Relaxed surfaces of BeSiAs2 (I-42d)

Miller indices refer to the conventional cell with roughly a = 5.3 Å, c = 10.6 Å. A slab's termination, or an adsorbate's site, needn't be the most stable one. Unless it was free, the lattice is the bulk crystal's, which may come from another functional.

A (110) slab with CO added as an adsorbate (As12Be6COSi6), relaxed in r2SCAN with the first 12 atoms held:
26
Lattice="6.5236 0 0 -2.1619 6.155 0 0 0 23.4374" pbc="T T F"
As 2.103 5.365 5.493
As -0.011 2.353 5.614
Si 6.207 0.101 6.18
Be 1.983 3.271 6.19
Be 1.231 6.105 7.538
As 3.296 2.205 7.598
Si -1.021 3.047 7.62
As -0.927 5.404 7.675
As 2.287 5.386 9.425
Be -2.099 6.133 9.527
As 0.018 2.23 9.595
Si 2.245 3.024 9.558
As -1.059 5.302 11.337
Be -1.017 3.053 11.412
Si 1.164 6.104 11.38
As 3.369 2.307 11.509
As 0.147 2.32 13.274
As 2.21 5.281 13.324
Si -2.104 6.117 13.303
Be 2.31 3.03 13.38
Si 5.104 3.154 14.776
Be 3.199 0.02 15.001
As -1.144 5.41 15.326
As 3.152 2.272 15.427
C 1.706 5.659 16.517
O 2.024 5.441 17.58

A (110) slab with CO added as an adsorbate (As12Be6COSi6), relaxed in r2SCAN with the first 12 atoms held:
26
Lattice="6.5236 0 0 -2.1619 6.155 0 0 0 23.4374" pbc="T T F"
As 2.103 5.365 5.493
As -0.011 2.353 5.614
Si 6.207 0.101 6.18
Be 1.983 3.271 6.19
Be 1.231 6.105 7.538
As 3.296 2.205 7.598
Si -1.021 3.047 7.62
As -0.927 5.404 7.675
As 2.287 5.386 9.425
Be -2.099 6.133 9.527
As 0.018 2.23 9.595
Si 2.245 3.024 9.558
As -1.056 5.307 11.344
Be -1.02 3.047 11.409
Si 1.172 6.104 11.386
As 3.364 2.311 11.518
As 0.15 2.332 13.22
Si -2.095 6.13 13.313
Be 2.296 3.007 13.409
As 2.223 5.28 13.351
Be 3.1 0.232 14.759
Si 5.249 3.163 14.898
As -1.066 5.498 15.33
As 3.165 2.322 15.417
C -0.44 2.632 16.528
O -0.119 2.353 17.577

A (110) slab with CO added as an adsorbate (As12Be6COSi6), relaxed in r2SCAN with the first 12 atoms held:
26
Lattice="6.5236 0 0 -2.1619 6.155 0 0 0 23.4374" pbc="T T F"
As 2.103 5.365 5.493
As -0.011 2.353 5.614
Si 6.207 0.101 6.18
Be 1.983 3.271 6.19
Be 1.231 6.105 7.538
As 3.296 2.205 7.598
Si -1.021 3.047 7.62
As -0.927 5.404 7.675
As 2.287 5.386 9.425
Be -2.099 6.133 9.527
As 0.018 2.23 9.595
Si 2.245 3.024 9.558
As -1.059 5.3 11.336
Be -1.018 3.051 11.411
Si 1.162 6.105 11.38
As 3.367 2.308 11.51
As 0.156 2.314 13.269
As 2.207 5.288 13.328
Si -2.106 6.112 13.304
Be 2.313 3.038 13.383
Si 5.112 3.15 14.76
Be 3.195 0.023 15.015
As -1.112 5.398 15.307
As 3.171 2.246 15.402
O 1.882 5.472 16.47
C 2.605 4.949 17.184
